Relaxed structures from a DFT study of the bcc W(110) / 11 atomic planes of Ta-terminated rock-salt TaN(111) / bcc W(110) junction

They can include metastable forms and reference structures, such as a clean host or a free molecule. Learned potentials proposed many of the starting structures, and made any amorphous part.

The stack (N25Ta30W60), relaxed in r2SCAN under constraints:
115
Lattice="5.4542 0 0 -2.7271 7.7657 0 0 0 49" pbc="T T F"
W 0.909 1.294 6.5
W 3.636 1.294 6.5
W 0 3.883 6.5
W 2.727 3.883 6.5
W -0.909 6.471 6.5
W 1.818 6.471 6.5
W 0 0 8.746
W 2.727 0 8.746
W -0.909 2.589 8.746
W 1.818 2.589 8.746
W -1.818 5.177 8.746
W 0.909 5.177 8.746
W 0.909 1.294 11.002
W 3.638 1.292 10.994
W -0.001 3.883 10.993
W 2.725 3.884 11.002
W -0.911 6.47 10.996
W 1.819 6.472 10.995
W 1.817 2.587 13.224
W 4.543 2.59 13.24
W 0.894 5.184 13.236
W 3.633 5.179 13.232
W -2.72 7.761 13.235
W 0.013 7.758 13.232
W 0.975 1.241 15.481
W 3.704 1.35 15.498
W -0.066 3.827 15.493
W 2.657 3.929 15.476
W -0.881 6.47 15.517
W 1.799 6.472 15.488
Ta 3.147 0.156 17.833
Ta 0.677 4.948 17.817
Ta 3.386 3.328 17.937
Ta -2.189 6.461 17.922
Ta 0.372 1.88 17.969
N 1.539 3.341 19.03
N 1.433 0.313 19.128
N -1.249 4.922 19.109
N 3.963 1.684 19.248
N 1.119 6.484 19.297
Ta 5.033 0.159 20.287
Ta -0.337 3.31 20.311
Ta 2.282 4.943 20.318
Ta 2.131 1.843 20.503
Ta -0.679 6.479 20.517
N 3.296 3.391 21.499
N 3.17 0.26 21.604
N 0.392 4.891 21.632
N 0.189 1.712 21.735
N 2.792 6.447 21.835
Ta 1.363 3.263 22.79
Ta 1.26 0.173 22.856
Ta 3.784 1.857 22.985
Ta -1.523 4.91 22.956
Ta 0.984 6.463 23.067
N -0.449 3.308 23.994
N 4.831 0.286 24.096
N 1.996 4.892 24.188
N 1.892 1.732 24.278
N -1.009 6.474 24.381
Ta 3.011 3.321 25.309
Ta 2.939 0.16 25.39
Ta 0.061 4.87 25.422
Ta 0.009 1.843 25.518
Ta 2.632 6.521 25.584
N 1.203 3.335 26.54
N 1.08 0.306 26.639
N 3.601 4.893 26.745
N 3.552 1.758 26.771
N 0.701 6.391 26.875
Ta 4.591 0.175 27.871
Ta -0.78 3.304 27.858
Ta 1.689 1.858 28.088
Ta 1.711 4.838 28.059
Ta -1.121 6.475 28.064
N 2.76 0.333 29.125
N 2.877 3.297 29.078
N -0.165 1.706 29.248
N -0.214 4.863 29.267
N 2.457 6.442 29.343
Ta 0.896 0.138 30.405
Ta 0.61 6.455 30.438
Ta 3.574 1.859 30.542
Ta 0.727 3.324 30.454
Ta 3.315 4.834 30.558
W 3.015 0.662 32.876
W 0.288 0.769 32.894
W -0.582 3.307 32.859
W 2.192 3.305 32.886
W 1.334 5.847 32.899
W -1.396 5.951 32.882
W 1.259 2.015 35.139
W 3.981 2.017 35.143
W 0.36 4.597 35.144
W 3.099 4.592 35.139
W -0.55 7.186 35.135
W 2.175 7.189 35.151
W 0.358 0.715 37.373
W 3.083 0.717 37.381
W -0.548 3.305 37.379
W 2.176 3.303 37.38
W -1.459 5.891 37.382
W 1.269 5.891 37.374
W 1.265 2.011 39.629
W 3.992 2.011 39.629
W 0.356 4.599 39.629
W 3.083 4.599 39.629
W -0.553 7.188 39.629
W 2.174 7.188 39.629
W 0.356 0.716 41.876
W 3.083 0.716 41.876
W -0.553 3.305 41.876
W 2.174 3.305 41.876
W -1.462 5.894 41.876
W 1.265 5.894 41.876

The stack (N25Ta30W60), relaxed in r2SCAN under constraints:
115
Lattice="5.4542 0 0 -2.7271 7.7657 0 0 0 49" pbc="T T F"
W 0.909 1.294 6.5
W 3.636 1.294 6.5
W 0 3.883 6.5
W 2.727 3.883 6.5
W -0.909 6.471 6.5
W 1.818 6.471 6.5
W 0 0 8.746
W 2.727 0 8.746
W -0.909 2.589 8.746
W 1.818 2.589 8.746
W -1.818 5.177 8.746
W 0.909 5.177 8.746
W 0.909 1.293 10.994
W 3.639 1.295 10.996
W 0.003 3.881 11.002
W 2.729 3.882 10.992
W -0.91 6.472 10.994
W 1.818 6.47 11.002
W 2.717 0.005 13.228
W 5.45 0 13.234
W -0.907 2.588 13.229
W 1.83 2.583 13.236
W -1.814 5.171 13.242
W 0.913 5.176 13.229
W 0.926 1.29 15.471
W 3.604 1.292 15.499
W 0.072 3.836 15.5
W 2.792 3.933 15.501
W -0.971 6.401 15.497
W 1.768 6.536 15.484
Ta 2.017 2.783 17.801
Ta -0.475 7.581 17.818
Ta 4.876 1.26 17.912
Ta -0.695 4.398 17.97
Ta 2.31 5.826 17.975
N 3.876 2.771 19.048
N 1.164 4.373 19.146
N 1.227 7.463 19.135
N -1.258 6.062 19.243
N 1.437 1.254 19.252
Ta 0.275 2.759 20.324
Ta 3.095 4.412 20.292
Ta -2.386 7.506 20.284
Ta 3.258 1.315 20.524
Ta 0.546 5.974 20.549
N 2.118 2.893 21.56
N -0.545 4.354 21.586
N -0.559 7.524 21.631
N 2.52 5.938 21.74
N -0.236 1.216 21.778
Ta 4.025 2.73 22.822
Ta 1.381 7.459 22.819
Ta 1.311 4.472 22.885
Ta 1.567 1.326 23.045
Ta -1.148 5.903 23.028
N 0.402 2.857 24.075
N 3.197 4.349 24.112
N -2.219 7.495 24.127
N 3.515 1.209 24.3
N 0.828 6.006 24.332
Ta 2.332 2.743 25.326
Ta -0.341 4.478 25.345
Ta -0.337 7.47 25.373
Ta -0.114 1.311 25.551
Ta 2.64 5.93 25.571
N 4.193 2.877 26.6
N 1.51 4.354 26.629
N 1.533 7.503 26.659
N 1.851 1.214 26.81
N -0.858 5.969 26.843
Ta 0.664 2.708 27.851
Ta 3.42 4.478 27.903
Ta -2.013 7.467 27.882
Ta 3.646 1.312 28.076
Ta 0.927 5.924 28.084
N 2.525 2.873 29.118
N -0.193 4.258 29.088
N -0.122 7.523 29.217
N 0.036 1.238 29.279
N 2.802 6.005 29.343
Ta 1.648 4.49 30.387
Ta -0.803 5.869 30.436
Ta 1.799 1.327 30.496
Ta 4.389 2.744 30.499
Ta 1.873 7.532 30.576
W -0.434 3.875 32.84
W 0.377 1.235 32.898
W 3.151 1.235 32.893
W 2.289 3.765 32.869
W 1.241 6.353 32.879
W -1.484 6.465 32.905
W 1.314 2.532 35.136
W 4.048 2.527 35.14
W 0.401 5.117 35.13
W 3.128 5.113 35.136
W -0.514 7.708 35.148
W 2.203 7.712 35.15
W 0.399 1.238 37.378
W 3.124 1.236 37.379
W -0.51 3.825 37.379
W 2.218 3.824 37.37
W -1.421 6.413 37.372
W 1.307 6.412 37.38
W 1.306 2.531 39.627
W 4.033 2.531 39.627
W 0.397 5.12 39.627
W 3.124 5.12 39.627
W -0.512 7.708 39.627
W 2.215 7.708 39.627
W 0.397 1.237 41.873
W 3.124 1.237 41.873
W -0.512 3.826 41.873
W 2.215 3.826 41.873
W -1.421 6.414 41.873
W 1.306 6.414 41.873

The stack (N25Ta30W60), relaxed in r2SCAN under constraints:
115
Lattice="5.4542 0 0 -2.7271 7.7657 0 0 0 49" pbc="T T F"
W 0.909 1.294 6.5
W 3.636 1.294 6.5
W 0 3.883 6.5
W 2.727 3.883 6.5
W -0.909 6.471 6.5
W 1.818 6.471 6.5
W 0 0 8.746
W 2.727 0 8.746
W -0.909 2.589 8.746
W 1.818 2.589 8.746
W -1.818 5.177 8.746
W 0.909 5.177 8.746
W 0.909 1.294 11.002
W 3.635 1.294 10.995
W 0 3.885 10.997
W 2.727 3.882 10.993
W -0.909 6.472 10.993
W 1.821 6.47 11.003
W 0.002 0 13.239
W 1.814 2.587 13.234
W 4.528 2.592 13.226
W -1.812 5.175 13.234
W 0.916 5.177 13.226
W 0.002 7.761 13.247
W 3.571 1.226 15.52
W 0.857 1.364 15.464
W -0.029 3.88 15.472
W 2.744 3.881 15.478
W 1.894 6.434 15.52
W -0.845 6.512 15.505
Ta -1.597 5.301 17.79
Ta 4.102 2.326 17.872
Ta 1.223 3.767 17.869
Ta 1.31 0.534 17.951
Ta 1.107 6.948 17.989
N 2.986 3.843 19.13
N 2.958 6.789 19.148
N 3.034 0.862 19.194
N 0.53 2.218 19.195
N 0.368 5.255 19.16
Ta 4.879 0.716 20.254
Ta -0.659 3.672 20.318
Ta -0.573 6.882 20.252
Ta 2.306 2.375 20.537
Ta 2.197 5.334 20.58
N 1.133 7.01 21.544
N 1.268 0.631 21.611
N -1.282 5.312 21.637
N 1.093 3.765 21.655
N 4.194 2.112 21.78
Ta 3.102 3.748 22.775
Ta 2.97 6.756 22.818
Ta 3.049 0.628 23.026
Ta 0.527 5.388 22.953
Ta 0.553 2.17 23.071
N -0.533 3.824 24.086
N -0.688 6.738 24.071
N 4.997 0.636 24.178
N 2.5 2.3 24.285
N 2.345 5.214 24.271
Ta 1.49 0.644 25.33
Ta 1.259 6.868 25.286
Ta 1.285 3.65 25.404
Ta 4.296 2.282 25.539
Ta -1.29 5.29 25.582
N -2.382 6.926 26.577
N 3.271 0.641 26.745
N 3.095 3.726 26.719
N 0.719 5.273 26.701
N 0.68 2.029 26.813
Ta -0.385 3.704 27.776
Ta -0.494 6.663 27.82
Ta 2.47 5.366 28.038
Ta 5.114 0.556 28.102
Ta 2.386 2.157 28.104
N 1.505 0.411 29.162
N 4.308 2.25 29.208
N 1.443 3.783 29.197
N -1.174 5.195 29.226
N 1.282 6.82 29.162
Ta 3.229 0.738 30.406
Ta 0.705 2.09 30.368
Ta 0.589 5.272 30.487
Ta -2.289 6.712 30.484
Ta 3.409 3.738 30.567
W 0.968 0.049 32.836
W -0.082 2.606 32.837
W 2.657 2.528 32.851
W -0.931 5.16 32.879
W 1.842 5.16 32.885
W 0.955 7.675 32.894
W 1.812 1.28 35.11
W 4.539 1.274 35.118
W 0.9 3.864 35.131
W 3.628 3.865 35.123
W 2.741 6.448 35.131
W 0.002 6.454 35.123
W -0.005 2.57 37.354
W 2.724 2.568 37.364
W -0.911 5.158 37.364
W 1.815 5.155 37.361
W -1.821 7.746 37.362
W 0.906 7.747 37.356
W 1.814 1.275 39.612
W 4.541 1.275 39.612
W 0.905 3.863 39.612
W 3.632 3.863 39.612
W -0.004 6.452 39.612
W 2.723 6.452 39.612
W -0.004 2.569 41.858
W 2.723 2.569 41.858
W -0.913 5.158 41.858
W 1.814 5.158 41.858
W -1.822 7.746 41.858
W 0.905 7.746 41.858

One of the parted halves (N25Ta30W30), relaxed in r2SCAN with the first 12 atoms held:
85
Lattice="5.4542 0 0 -2.7271 7.7657 0 0 0 49" pbc="T T F"
W 0.909 1.294 6.5
W 3.636 1.294 6.5
W 0 3.883 6.5
W 2.727 3.883 6.5
W -0.909 6.471 6.5
W 1.818 6.471 6.5
W 0 0 8.746
W 2.727 0 8.746
W -0.909 2.589 8.746
W 1.818 2.589 8.746
W -1.818 5.177 8.746
W 0.909 5.177 8.746
W 0.909 1.295 11.001
W 3.636 1.295 10.995
W 0.001 3.886 10.997
W 2.727 3.884 10.993
W -0.908 6.474 10.993
W 1.821 6.471 11.003
W 0.003 0.003 13.239
W 1.814 2.589 13.234
W 4.529 2.595 13.226
W -1.811 5.177 13.233
W 0.916 5.18 13.226
W 0.003 7.764 13.246
W 3.574 1.231 15.522
W 0.859 1.368 15.462
W -0.029 3.883 15.471
W 2.745 3.885 15.478
W 1.894 6.435 15.518
W -0.844 6.518 15.504
Ta -1.591 5.315 17.789
Ta 4.104 2.341 17.873
Ta 1.226 3.785 17.868
Ta 1.319 0.553 17.953
Ta 1.114 6.968 17.985
N 2.987 3.862 19.131
N 2.964 6.805 19.136
N 3.044 0.881 19.198
N 0.534 2.235 19.196
N 0.375 5.28 19.158
Ta -0.574 6.907 20.249
Ta 4.891 0.726 20.258
Ta -0.65 3.697 20.31
Ta 2.314 2.397 20.539
Ta 2.206 5.361 20.575
N 1.13 7.023 21.548
N 1.28 0.658 21.618
N 1.096 3.798 21.649
N -1.27 5.333 21.638
N 4.204 2.136 21.775
Ta 3.104 3.772 22.77
Ta 2.978 6.777 22.806
Ta 3.066 0.65 23.03
Ta 0.529 5.407 22.968
Ta 0.553 2.201 23.072
N -0.54 3.847 24.069
N -0.675 6.784 24.063
N 5.009 0.653 24.183
N 2.516 2.318 24.28
N 2.381 5.255 24.268
Ta 1.489 0.679 25.331
Ta 1.275 6.882 25.299
Ta 1.31 3.693 25.369
Ta 4.316 2.318 25.534
Ta -1.245 5.324 25.562
N -2.355 6.922 26.606
N 3.305 0.674 26.739
N 3.105 3.79 26.665
N 0.745 5.299 26.734
N 0.733 2.101 26.82
Ta -0.376 3.74 27.78
Ta -0.45 6.737 27.837
Ta 5.138 0.63 28.088
Ta 2.489 2.219 28.112
Ta 2.494 5.343 28.096
N 1.312 6.812 29.141
N 1.601 0.596 29.191
N 1.383 3.806 29.166
N -1.014 5.222 29.248
N 4.425 2.292 29.268
Ta 3.371 3.764 30.342
Ta -2.105 6.872 30.312
Ta 3.44 0.668 30.375
Ta 0.727 2.185 30.442
Ta 0.696 5.327 30.504

One of the parted halves (W30), relaxed in r2SCAN with the first 12 atoms held:
30
Lattice="5.4542 0 0 -2.7271 7.7657 0 0 0 49" pbc="T T F"
W 1.814 1.275 39.612
W 4.541 1.275 39.612
W 0.905 3.863 39.612
W 3.632 3.863 39.612
W -0.004 6.452 39.612
W 2.723 6.452 39.612
W -0.004 2.569 41.858
W 2.723 2.569 41.858
W -0.913 5.158 41.858
W 1.814 5.158 41.858
W -1.822 7.746 41.858
W 0.905 7.746 41.858
W -0.004 2.57 32.939
W 2.723 2.57 32.939
W -0.912 5.158 32.939
W 1.815 5.158 32.939
W -1.822 7.746 32.939
W 0.905 7.746 32.939
W 1.814 1.275 35.111
W 4.541 1.275 35.111
W 0.905 3.864 35.111
W 3.632 3.864 35.111
W -0.004 6.452 35.111
W 2.723 6.452 35.111
W -0.004 2.569 37.362
W 2.723 2.569 37.362
W -0.913 5.158 37.362
W 1.814 5.158 37.362
W -1.822 7.746 37.362
W 0.905 7.746 37.362
